Relaxed structures from a DFT study of GaMe3 adsorbed on fluorinated rutile SnO2(110), with 4.7 terminal F and 4.7 bridging F per nm²

They can include metastable forms and reference structures, such as a clean host or a free molecule. Learned potentials proposed many of the starting structures, and made any amorphous part.

A slab (C3F24GaH9O84Sn48), relaxed in r2SCAN+rVV10 with the first 78 atoms held:
169
Lattice="11.7086 0 0 4.0184 10.9974 0 0 0 35" pbc="T T F"
F 2.622 1.834 5.001
F 5.241 3.667 5.001
F 7.865 5.499 5.001
F 10.487 7.33 5.001
F 13.108 9.16 5.001
F 4.019 10.996 5
F 7.162 0.92 5.77
F 9.783 2.751 5.77
F 12.404 4.586 5.769
F 3.317 6.419 5.77
F 5.939 8.251 5.77
F 8.559 10.085 5.769
Sn 11.705 0.003 6.897
Sn 2.618 1.837 6.897
Sn 5.239 3.67 6.898
Sn 7.86 5.502 6.898
Sn 10.481 7.336 6.897
Sn 13.102 9.168 6.897
O 9.626 0.186 7.003
O 4.697 1.655 7.011
O 12.247 2.019 7.004
O 7.318 3.487 7.01
O 3.159 3.853 7.006
O 9.939 5.321 7.011
O 5.781 5.686 7.006
O 12.559 7.154 7.012
O 8.402 7.519 7.005
O 3.473 8.987 7.01
O 11.023 9.352 7.005
O 6.094 10.82 7.011
Sn 5.851 0.004 7.1
Sn 8.472 1.837 7.101
Sn 11.093 3.67 7.098
Sn 13.714 5.503 7.1
Sn 4.627 7.336 7.1
Sn 7.248 9.169 7.099
O 7.161 0.921 8.353
O 9.782 2.755 8.352
O 12.402 4.587 8.352
O 3.316 6.42 8.352
O 5.937 8.254 8.352
O 8.558 10.087 8.352
O 11.704 0.006 8.982
O 2.617 1.838 8.983
O 5.239 3.671 8.984
O 7.86 5.503 8.984
O 10.481 7.336 8.983
O 13.102 9.17 8.983
Sn 1.308 0.92 10.277
Sn 3.929 2.753 10.277
Sn 6.55 4.586 10.278
Sn 9.171 6.419 10.278
Sn 11.792 8.252 10.277
Sn 14.413 10.085 10.277
O 9.217 0.771 10.363
Sn 7.162 0.921 10.416
O 5.106 1.071 10.364
O 11.839 2.604 10.364
Sn 9.783 2.753 10.415
O 7.727 2.903 10.363
O 2.751 4.437 10.364
Sn 12.404 4.586 10.414
O 10.348 4.736 10.364
O 5.373 6.27 10.362
Sn 3.317 6.42 10.415
O 12.969 6.569 10.362
O 7.994 8.103 10.363
Sn 5.938 8.252 10.415
O 3.882 8.402 10.363
O 10.614 9.936 10.362
Sn 8.559 10.085 10.415
O 6.503 10.235 10.362
O 11.706 0.004 11.594
O 2.618 1.837 11.595
O 5.239 3.671 11.595
O 7.86 5.504 11.595
O 10.482 7.336 11.595
O 13.102 9.169 11.594
O 7.163 0.921 12.456
O 9.788 2.756 12.46
O 12.405 4.586 12.462
O 3.318 6.419 12.461
O 5.938 8.25 12.462
O 8.554 10.081 12.459
Sn 11.705 0.004 13.63
Sn 2.618 1.837 13.63
Sn 5.239 3.669 13.629
Sn 7.862 5.503 13.629
Sn 10.482 7.336 13.631
Sn 13.103 9.168 13.629
O 9.648 0.154 13.701
O 4.675 1.686 13.696
O 12.271 1.986 13.707
O 7.296 3.52 13.699
O 3.184 3.818 13.707
O 9.917 5.354 13.703
O 5.806 5.651 13.71
O 12.537 7.188 13.704
O 8.426 7.486 13.705
O 3.449 9.02 13.703
O 11.047 9.319 13.7
O 6.071 10.851 13.704
Sn 5.848 0.002 13.756
Sn 8.476 1.84 13.761
Sn 11.096 3.671 13.777
Sn 13.715 5.503 13.775
Sn 4.627 7.335 13.777
Sn 7.246 9.167 13.776
O 7.157 0.924 15.062
O 9.777 2.751 15.081
O 12.403 4.589 15.084
O 3.315 6.42 15.082
O 5.937 8.255 15.083
O 8.565 10.091 15.079
O 11.7 0.005 15.707
O 2.629 1.824 15.707
O 5.247 3.652 15.707
O 7.871 5.494 15.705
O 10.48 7.344 15.71
O 13.098 9.174 15.707
Sn 6.55 4.59 16.941
Sn 1.306 0.918 16.95
Sn 3.926 2.755 16.955
Sn 9.175 6.417 16.955
Sn 11.797 8.249 16.955
Sn 14.414 10.08 16.953
O 9.223 0.732 17.089
Sn 7.162 0.923 17.115
O 5.095 1.104 17.117
O 11.86 2.569 17.063
O 7.699 2.925 17.095
O 2.776 4.402 17.066
O 10.324 4.765 17.082
O 5.397 6.236 17.061
O 12.948 6.6 17.076
O 8.02 8.068 17.07
O 3.859 8.433 17.075
O 10.649 9.918 17.099
Sn 8.56 10.076 17.15
O 6.487 10.267 17.081
Sn 9.788 2.752 17.156
Sn 12.407 4.585 17.163
Sn 3.318 6.418 17.162
Sn 5.937 8.249 17.163
F 11.698 0.005 18.293
F 2.612 1.834 18.297
F 5.249 3.676 18.296
F 7.858 5.497 18.293
F 10.481 7.344 18.297
F 13.101 9.172 18.301
F 7.172 0.952 19.097
F 9.774 2.706 19.065
F 12.407 4.568 19.068
F 3.333 6.4 19.066
F 5.953 8.249 19.067
F 8.602 10.078 19.066
H 4.341 1.052 20.025
H 4.506 2.821 20.513
H 7.17 3.795 20.547
C 4.584 1.777 20.802
Ga 6.579 1.339 21.047
H 10.234 9.832 21.109
H 8.562 2.905 21.206
C 7.488 3.068 21.294
H 11.911 10.235 21.546
H 4.076 1.557 21.737
C 10.864 10.514 21.68
H 7.227 3.441 22.285
H 10.604 10.434 22.736

A slab (C3F24GaH9O84Sn48), relaxed in r2SCAN+rVV10 with the first 78 atoms held:
169
Lattice="11.7086 0 0 4.0184 10.9974 0 0 0 35" pbc="T T F"
F 2.622 1.834 5.001
F 5.241 3.667 5.001
F 7.865 5.499 5.001
F 10.487 7.33 5.001
F 13.108 9.16 5.001
F 4.019 10.996 5
F 7.162 0.92 5.77
F 9.783 2.751 5.77
F 12.404 4.586 5.769
F 3.317 6.419 5.77
F 5.939 8.251 5.77
F 8.559 10.085 5.769
Sn 11.705 0.003 6.897
Sn 2.618 1.837 6.897
Sn 5.239 3.67 6.898
Sn 7.86 5.502 6.898
Sn 10.481 7.336 6.897
Sn 13.102 9.168 6.897
O 9.626 0.186 7.003
O 4.697 1.655 7.011
O 12.247 2.019 7.004
O 7.318 3.487 7.01
O 3.159 3.853 7.006
O 9.939 5.321 7.011
O 5.781 5.686 7.006
O 12.559 7.154 7.012
O 8.402 7.519 7.005
O 3.473 8.987 7.01
O 11.023 9.352 7.005
O 6.094 10.82 7.011
Sn 5.851 0.004 7.1
Sn 8.472 1.837 7.101
Sn 11.093 3.67 7.098
Sn 13.714 5.503 7.1
Sn 4.627 7.336 7.1
Sn 7.248 9.169 7.099
O 7.161 0.921 8.353
O 9.782 2.755 8.352
O 12.402 4.587 8.352
O 3.316 6.42 8.352
O 5.937 8.254 8.352
O 8.558 10.087 8.352
O 11.704 0.006 8.982
O 2.617 1.838 8.983
O 5.239 3.671 8.984
O 7.86 5.503 8.984
O 10.481 7.336 8.983
O 13.102 9.17 8.983
Sn 1.308 0.92 10.277
Sn 3.929 2.753 10.277
Sn 6.55 4.586 10.278
Sn 9.171 6.419 10.278
Sn 11.792 8.252 10.277
Sn 14.413 10.085 10.277
O 9.217 0.771 10.363
Sn 7.162 0.921 10.416
O 5.106 1.071 10.364
O 11.839 2.604 10.364
Sn 9.783 2.753 10.415
O 7.727 2.903 10.363
O 2.751 4.437 10.364
Sn 12.404 4.586 10.414
O 10.348 4.736 10.364
O 5.373 6.27 10.362
Sn 3.317 6.42 10.415
O 12.969 6.569 10.362
O 7.994 8.103 10.363
Sn 5.938 8.252 10.415
O 3.882 8.402 10.363
O 10.614 9.936 10.362
Sn 8.559 10.085 10.415
O 6.503 10.235 10.362
O 11.706 0.004 11.594
O 2.618 1.837 11.595
O 5.239 3.671 11.595
O 7.86 5.504 11.595
O 10.482 7.336 11.595
O 13.102 9.169 11.594
O 7.16 0.92 12.455
O 9.788 2.758 12.458
O 12.405 4.589 12.462
O 3.316 6.421 12.462
O 5.937 8.253 12.463
O 8.553 10.082 12.46
Sn 11.705 0.005 13.63
Sn 2.617 1.838 13.629
Sn 5.239 3.671 13.629
Sn 7.859 5.504 13.631
Sn 10.481 7.336 13.629
Sn 13.103 9.17 13.629
O 9.648 0.156 13.697
O 4.674 1.688 13.701
O 12.27 1.987 13.704
O 7.295 3.52 13.698
O 3.184 3.819 13.707
O 9.915 5.354 13.705
O 5.805 5.652 13.705
O 12.536 7.189 13.707
O 8.425 7.486 13.706
O 3.449 9.021 13.706
O 11.046 9.32 13.7
O 6.07 10.853 13.707
Sn 5.846 0.002 13.76
Sn 8.475 1.84 13.753
Sn 11.096 3.673 13.775
Sn 13.715 5.505 13.776
Sn 4.627 7.337 13.776
Sn 7.245 9.168 13.779
O 7.164 0.923 15.057
O 9.776 2.75 15.077
O 12.403 4.587 15.083
O 3.317 6.421 15.083
O 5.937 8.253 15.085
O 8.563 10.089 15.082
O 11.695 0.013 15.71
O 2.621 1.833 15.707
O 5.248 3.663 15.707
O 7.863 5.493 15.71
O 10.476 7.343 15.706
O 13.097 9.183 15.707
Sn 3.926 2.758 16.947
Sn 11.793 8.251 16.946
Sn 1.307 0.922 16.953
Sn 6.546 4.59 16.958
Sn 9.169 6.422 16.953
Sn 14.414 10.084 16.957
O 9.225 0.737 17.107
Sn 7.159 0.921 17.106
O 5.097 1.109 17.084
O 11.857 2.571 17.075
Sn 9.785 2.758 17.145
O 7.695 2.924 17.104
O 2.773 4.406 17.069
O 10.322 4.768 17.073
O 5.395 6.238 17.074
O 12.945 6.603 17.067
O 8.018 8.074 17.077
O 3.858 8.437 17.072
O 10.646 9.916 17.085
O 6.482 10.271 17.076
Sn 12.405 4.589 17.162
Sn 3.316 6.421 17.162
Sn 5.936 8.253 17.165
Sn 8.556 10.086 17.16
F 11.699 0.013 18.299
F 2.624 1.837 18.293
F 5.235 3.666 18.298
F 7.864 5.497 18.299
F 10.482 7.345 18.292
F 13.095 9.168 18.298
F 7.122 0.891 19.084
F 9.755 2.743 19.061
F 12.39 4.581 19.066
F 3.31 6.421 19.066
F 5.945 8.262 19.069
F 8.598 10.116 19.069
H 10.078 0.787 20.412
H 7.921 3.717 20.416
H 13.228 10.238 20.704
H 6.223 3.353 20.832
Ga 7.712 1.291 21.02
C 9.382 0.253 21.065
C 7.264 3.184 21.109
H 5.306 0.487 21.451
H 10.45 10.067 21.49
C 6.24 0.083 21.829
H 9.786 0.209 22.076
H 7.422 3.583 22.112
H 6.367 0.209 22.903

A slab (C3F24GaH9O84Sn48), relaxed in r2SCAN+rVV10 with the first 78 atoms held:
169
Lattice="11.7086 0 0 4.0184 10.9974 0 0 0 35" pbc="T T F"
F 2.622 1.834 5.001
F 5.241 3.667 5.001
F 7.865 5.499 5.001
F 10.487 7.33 5.001
F 13.108 9.16 5.001
F 4.019 10.996 5
F 7.162 0.92 5.77
F 9.783 2.751 5.77
F 12.404 4.586 5.769
F 3.317 6.419 5.77
F 5.939 8.251 5.77
F 8.559 10.085 5.769
Sn 11.705 0.003 6.897
Sn 2.618 1.837 6.897
Sn 5.239 3.67 6.898
Sn 7.86 5.502 6.898
Sn 10.481 7.336 6.897
Sn 13.102 9.168 6.897
O 9.626 0.186 7.003
O 4.697 1.655 7.011
O 12.247 2.019 7.004
O 7.318 3.487 7.01
O 3.159 3.853 7.006
O 9.939 5.321 7.011
O 5.781 5.686 7.006
O 12.559 7.154 7.012
O 8.402 7.519 7.005
O 3.473 8.987 7.01
O 11.023 9.352 7.005
O 6.094 10.82 7.011
Sn 5.851 0.004 7.1
Sn 8.472 1.837 7.101
Sn 11.093 3.67 7.098
Sn 13.714 5.503 7.1
Sn 4.627 7.336 7.1
Sn 7.248 9.169 7.099
O 7.161 0.921 8.353
O 9.782 2.755 8.352
O 12.402 4.587 8.352
O 3.316 6.42 8.352
O 5.937 8.254 8.352
O 8.558 10.087 8.352
O 11.704 0.006 8.982
O 2.617 1.838 8.983
O 5.239 3.671 8.984
O 7.86 5.503 8.984
O 10.481 7.336 8.983
O 13.102 9.17 8.983
Sn 1.308 0.92 10.277
Sn 3.929 2.753 10.277
Sn 6.55 4.586 10.278
Sn 9.171 6.419 10.278
Sn 11.792 8.252 10.277
Sn 14.413 10.085 10.277
O 9.217 0.771 10.363
Sn 7.162 0.921 10.416
O 5.106 1.071 10.364
O 11.839 2.604 10.364
Sn 9.783 2.753 10.415
O 7.727 2.903 10.363
O 2.751 4.437 10.364
Sn 12.404 4.586 10.414
O 10.348 4.736 10.364
O 5.373 6.27 10.362
Sn 3.317 6.42 10.415
O 12.969 6.569 10.362
O 7.994 8.103 10.363
Sn 5.938 8.252 10.415
O 3.882 8.402 10.363
O 10.614 9.936 10.362
Sn 8.559 10.085 10.415
O 6.503 10.235 10.362
O 11.706 0.004 11.594
O 2.618 1.837 11.595
O 5.239 3.671 11.595
O 7.86 5.504 11.595
O 10.482 7.336 11.595
O 13.102 9.169 11.594
O 7.162 0.921 12.463
O 9.782 2.753 12.463
O 12.398 4.583 12.46
O 3.315 6.419 12.454
O 5.944 8.257 12.459
O 8.56 10.087 12.463
Sn 11.705 0.005 13.63
Sn 2.617 1.837 13.629
Sn 5.239 3.671 13.629
Sn 7.86 5.503 13.631
Sn 10.481 7.336 13.63
Sn 13.103 9.17 13.629
O 9.65 0.153 13.705
O 4.673 1.69 13.708
O 12.27 1.986 13.706
O 7.294 3.522 13.706
O 3.182 3.821 13.701
O 9.915 5.354 13.707
O 5.804 5.654 13.699
O 12.538 7.186 13.701
O 8.425 7.486 13.705
O 3.451 9.019 13.697
O 11.047 9.318 13.708
O 6.071 10.852 13.705
Sn 5.852 0.005 13.777
Sn 8.472 1.838 13.777
Sn 11.091 3.669 13.778
Sn 13.709 5.5 13.759
Sn 4.63 7.338 13.753
Sn 7.251 9.171 13.776
O 7.162 0.922 15.083
O 9.783 2.754 15.086
O 12.408 4.59 15.082
O 3.319 6.421 15.056
O 5.931 8.248 15.078
O 8.558 10.085 15.084
O 2.614 1.843 15.707
O 5.235 3.682 15.707
O 7.851 5.51 15.711
O 10.485 7.33 15.707
O 13.112 9.161 15.707
O 4.019 10.99 15.71
Sn 3.931 2.751 16.947
Sn 11.79 8.255 16.946
Sn 1.307 0.921 16.953
Sn 6.551 4.583 16.958
Sn 9.171 6.419 16.954
Sn 14.411 10.087 16.957
O 9.241 0.738 17.073
O 5.083 1.103 17.068
O 11.864 2.574 17.076
O 7.704 2.936 17.074
O 2.783 4.416 17.084
O 10.328 4.77 17.077
O 5.38 6.234 17.105
Sn 3.315 6.418 17.105
O 12.96 6.606 17.084
O 8.013 8.069 17.075
Sn 5.941 8.255 17.147
O 3.851 8.421 17.105
O 10.637 9.903 17.068
O 6.477 10.265 17.075
Sn 7.162 0.921 17.163
Sn 9.782 2.753 17.165
Sn 12.402 4.586 17.159
Sn 8.561 10.087 17.163
F 2.619 1.845 18.292
F 5.232 3.669 18.299
F 7.855 5.51 18.299
F 10.489 7.335 18.293
F 13.099 9.162 18.298
F 4.02 10.994 18.299
F 7.158 0.917 19.067
F 9.793 2.759 19.069
F 12.445 4.616 19.068
F 3.276 6.389 19.082
F 5.912 8.235 19.064
F 8.547 10.077 19.067
H 6.187 6.213 20.425
H 4.085 9.192 20.384
H 5.29 4.709 20.795
H 14.077 8.879 20.789
Ga 3.832 6.794 21.027
C 5.474 5.737 21.104
C 3.401 8.701 21.083
H 2.401 4.687 21.504
H 13.06 6.163 21.451
C 2.261 5.711 21.835
H 5.894 5.73 22.11
H 3.558 9.112 22.081
H 2.391 5.843 22.907

A slab (C3F24GaH9O84Sn48), relaxed in r2SCAN+rVV10 with the first 78 atoms held:
169
Lattice="11.7086 0 0 4.0184 10.9974 0 0 0 35" pbc="T T F"
F 2.622 1.834 5.001
F 5.241 3.667 5.001
F 7.865 5.499 5.001
F 10.487 7.33 5.001
F 13.108 9.16 5.001
F 4.019 10.996 5
F 7.162 0.92 5.77
F 9.783 2.751 5.77
F 12.404 4.586 5.769
F 3.317 6.419 5.77
F 5.939 8.251 5.77
F 8.559 10.085 5.769
Sn 11.705 0.003 6.897
Sn 2.618 1.837 6.897
Sn 5.239 3.67 6.898
Sn 7.86 5.502 6.898
Sn 10.481 7.336 6.897
Sn 13.102 9.168 6.897
O 9.626 0.186 7.003
O 4.697 1.655 7.011
O 12.247 2.019 7.004
O 7.318 3.487 7.01
O 3.159 3.853 7.006
O 9.939 5.321 7.011
O 5.781 5.686 7.006
O 12.559 7.154 7.012
O 8.402 7.519 7.005
O 3.473 8.987 7.01
O 11.023 9.352 7.005
O 6.094 10.82 7.011
Sn 5.851 0.004 7.1
Sn 8.472 1.837 7.101
Sn 11.093 3.67 7.098
Sn 13.714 5.503 7.1
Sn 4.627 7.336 7.1
Sn 7.248 9.169 7.099
O 7.161 0.921 8.353
O 9.782 2.755 8.352
O 12.402 4.587 8.352
O 3.316 6.42 8.352
O 5.937 8.254 8.352
O 8.558 10.087 8.352
O 11.704 0.006 8.982
O 2.617 1.838 8.983
O 5.239 3.671 8.984
O 7.86 5.503 8.984
O 10.481 7.336 8.983
O 13.102 9.17 8.983
Sn 1.308 0.92 10.277
Sn 3.929 2.753 10.277
Sn 6.55 4.586 10.278
Sn 9.171 6.419 10.278
Sn 11.792 8.252 10.277
Sn 14.413 10.085 10.277
O 9.217 0.771 10.363
Sn 7.162 0.921 10.416
O 5.106 1.071 10.364
O 11.839 2.604 10.364
Sn 9.783 2.753 10.415
O 7.727 2.903 10.363
O 2.751 4.437 10.364
Sn 12.404 4.586 10.414
O 10.348 4.736 10.364
O 5.373 6.27 10.362
Sn 3.317 6.42 10.415
O 12.969 6.569 10.362
O 7.994 8.103 10.363
Sn 5.938 8.252 10.415
O 3.882 8.402 10.363
O 10.614 9.936 10.362
Sn 8.559 10.085 10.415
O 6.503 10.235 10.362
O 11.706 0.004 11.594
O 2.618 1.837 11.595
O 5.239 3.671 11.595
O 7.86 5.504 11.595
O 10.482 7.336 11.595
O 13.102 9.169 11.594
O 7.16 0.92 12.455
O 9.788 2.758 12.458
O 12.406 4.588 12.462
O 3.317 6.42 12.462
O 5.937 8.252 12.463
O 8.553 10.082 12.46
Sn 11.705 0.004 13.63
Sn 2.617 1.838 13.629
Sn 5.239 3.671 13.629
Sn 7.86 5.504 13.631
Sn 10.481 7.336 13.63
Sn 13.103 9.169 13.629
O 9.649 0.155 13.697
O 4.674 1.688 13.701
O 12.27 1.987 13.704
O 7.296 3.52 13.698
O 3.184 3.819 13.707
O 9.916 5.354 13.705
O 5.805 5.652 13.706
O 12.537 7.188 13.707
O 8.425 7.485 13.706
O 3.449 9.021 13.705
O 11.046 9.319 13.701
O 6.07 10.853 13.706
Sn 5.846 0.001 13.76
Sn 8.475 1.84 13.753
Sn 11.097 3.673 13.775
Sn 13.716 5.504 13.776
Sn 4.627 7.336 13.776
Sn 7.246 9.168 13.779
O 7.163 0.923 15.057
O 9.776 2.75 15.077
O 12.403 4.587 15.083
O 3.317 6.421 15.083
O 5.937 8.253 15.085
O 8.563 10.089 15.082
O 11.696 0.012 15.71
O 2.622 1.831 15.706
O 5.249 3.662 15.707
O 7.864 5.492 15.71
O 10.477 7.343 15.707
O 13.098 9.181 15.707
Sn 3.926 2.757 16.946
Sn 11.794 8.251 16.947
Sn 1.307 0.92 16.953
Sn 6.547 4.59 16.958
Sn 9.17 6.421 16.953
Sn 14.414 10.082 16.958
O 9.225 0.736 17.105
Sn 7.16 0.921 17.106
O 5.097 1.108 17.084
O 11.858 2.57 17.073
Sn 9.787 2.756 17.145
O 7.696 2.924 17.106
O 2.774 4.405 17.067
O 10.322 4.766 17.075
O 5.396 6.237 17.073
O 12.946 6.602 17.068
O 8.019 8.073 17.076
O 3.858 8.436 17.074
O 10.647 9.916 17.085
O 6.483 10.27 17.077
Sn 12.406 4.588 17.162
Sn 3.316 6.42 17.162
Sn 5.937 8.252 17.165
Sn 8.557 10.085 17.16
F 11.7 0.012 18.299
F 2.625 1.837 18.292
F 5.234 3.665 18.298
F 7.865 5.497 18.3
F 10.483 7.344 18.293
F 13.096 9.169 18.298
F 7.119 0.897 19.084
F 9.761 2.734 19.061
F 12.392 4.578 19.066
F 3.314 6.415 19.066
F 5.947 8.258 19.069
F 8.6 10.114 19.069
H 10.045 0.689 20.428
H 8.03 3.714 20.399
H 6.279 3.433 20.695
H 13.137 10.216 20.837
Ga 7.691 1.323 21.019
C 9.315 0.254 21.116
C 7.289 3.249 21.055
H 5.16 0.897 21.48
H 10.118 10.347 21.456
C 6.042 0.369 21.827
H 9.739 0.264 22.122
H 7.389 3.648 22.065
H 6.199 0.452 22.901

A slab (C3F24GaH9O84Sn48), relaxed in r2SCAN+rVV10 with the first 78 atoms held:
169
Lattice="11.7086 0 0 4.0184 10.9974 0 0 0 35" pbc="T T F"
F 2.622 1.834 5.001
F 5.241 3.667 5.001
F 7.865 5.499 5.001
F 10.487 7.33 5.001
F 13.108 9.16 5.001
F 4.019 10.996 5
F 7.162 0.92 5.77
F 9.783 2.751 5.77
F 12.404 4.586 5.769
F 3.317 6.419 5.77
F 5.939 8.251 5.77
F 8.559 10.085 5.769
Sn 11.705 0.003 6.897
Sn 2.618 1.837 6.897
Sn 5.239 3.67 6.898
Sn 7.86 5.502 6.898
Sn 10.481 7.336 6.897
Sn 13.102 9.168 6.897
O 9.626 0.186 7.003
O 4.697 1.655 7.011
O 12.247 2.019 7.004
O 7.318 3.487 7.01
O 3.159 3.853 7.006
O 9.939 5.321 7.011
O 5.781 5.686 7.006
O 12.559 7.154 7.012
O 8.402 7.519 7.005
O 3.473 8.987 7.01
O 11.023 9.352 7.005
O 6.094 10.82 7.011
Sn 5.851 0.004 7.1
Sn 8.472 1.837 7.101
Sn 11.093 3.67 7.098
Sn 13.714 5.503 7.1
Sn 4.627 7.336 7.1
Sn 7.248 9.169 7.099
O 7.161 0.921 8.353
O 9.782 2.755 8.352
O 12.402 4.587 8.352
O 3.316 6.42 8.352
O 5.937 8.254 8.352
O 8.558 10.087 8.352
O 11.704 0.006 8.982
O 2.617 1.838 8.983
O 5.239 3.671 8.984
O 7.86 5.503 8.984
O 10.481 7.336 8.983
O 13.102 9.17 8.983
Sn 1.308 0.92 10.277
Sn 3.929 2.753 10.277
Sn 6.55 4.586 10.278
Sn 9.171 6.419 10.278
Sn 11.792 8.252 10.277
Sn 14.413 10.085 10.277
O 9.217 0.771 10.363
Sn 7.162 0.921 10.416
O 5.106 1.071 10.364
O 11.839 2.604 10.364
Sn 9.783 2.753 10.415
O 7.727 2.903 10.363
O 2.751 4.437 10.364
Sn 12.404 4.586 10.414
O 10.348 4.736 10.364
O 5.373 6.27 10.362
Sn 3.317 6.42 10.415
O 12.969 6.569 10.362
O 7.994 8.103 10.363
Sn 5.938 8.252 10.415
O 3.882 8.402 10.363
O 10.614 9.936 10.362
Sn 8.559 10.085 10.415
O 6.503 10.235 10.362
O 11.706 0.004 11.594
O 2.618 1.837 11.595
O 5.239 3.671 11.595
O 7.86 5.504 11.595
O 10.482 7.336 11.595
O 13.102 9.169 11.594
O 7.164 0.919 12.459
O 9.785 2.752 12.459
O 12.403 4.587 12.46
O 3.316 6.42 12.459
O 5.937 8.253 12.459
O 8.56 10.083 12.459
Sn 11.707 0.005 13.627
Sn 2.619 1.838 13.629
Sn 5.239 3.67 13.63
Sn 7.859 5.503 13.629
Sn 10.481 7.335 13.628
Sn 13.103 9.168 13.63
O 9.65 0.152 13.703
O 4.674 1.688 13.695
O 12.272 1.987 13.697
O 7.295 3.52 13.695
O 3.184 3.82 13.699
O 9.915 5.353 13.696
O 5.803 5.652 13.698
O 12.537 7.188 13.698
O 8.425 7.485 13.698
O 3.449 9.02 13.699
O 11.048 9.318 13.703
O 6.072 10.853 13.696
Sn 5.85 0.004 13.771
Sn 8.474 1.838 13.771
Sn 11.094 3.67 13.774
Sn 13.714 5.503 13.772
Sn 4.627 7.336 13.771
Sn 7.249 9.169 13.773
O 7.161 0.922 15.071
O 9.783 2.754 15.077
O 12.403 4.59 15.078
O 3.313 6.424 15.076
O 5.934 8.254 15.076
O 8.559 10.086 15.076
O 0.005 0.004 15.699
O 2.621 1.839 15.702
O 5.241 3.668 15.703
O 7.857 5.5 15.701
O 10.482 7.327 15.699
O 13.107 9.162 15.71
Sn 1.313 0.923 16.948
Sn 3.93 2.754 16.95
Sn 9.168 6.415 16.945
Sn 11.787 8.248 16.943
Sn 14.42 10.089 16.938
Sn 6.549 4.585 16.95
O 9.24 0.733 17.058
Sn 7.16 0.922 17.143
O 5.082 1.101 17.063
O 11.864 2.571 17.061
O 7.706 2.935 17.066
O 2.776 4.408 17.067
O 10.324 4.765 17.074
O 5.391 6.236 17.065
O 12.945 6.605 17.075
O 8.018 8.069 17.053
O 3.859 8.438 17.076
O 10.643 9.901 17.058
O 6.482 10.267 17.073
Sn 9.785 2.75 17.158
Sn 12.404 4.585 17.156
Sn 3.317 6.419 17.154
Sn 5.942 8.25 17.152
Sn 8.561 10.082 17.157
F 11.702 0.012 18.284
F 2.62 1.839 18.289
F 5.239 3.669 18.29
F 7.857 5.503 18.287
F 10.472 7.339 18.282
F 13.101 9.182 18.317
F 7.162 0.908 19.048
F 9.787 2.71 19.064
F 12.413 4.584 19.061
F 3.294 6.453 19.064
F 5.957 8.229 19.057
F 8.588 10.067 19.062
H 3.926 8.609 20.233
H 12.582 6.738 20.266
H 11.139 7.663 20.775
H 3.815 10.302 20.825
H 8.825 0.621 21.011
C 12.187 7.456 20.988
Ga 13.263 9.071 21.048
C 3.505 9.272 20.991
H 11.315 10.724 21.334
C 12.377 10.802 21.556
H 12.238 6.983 21.973
H 3.874 8.948 21.969
H 12.563 10.893 22.629
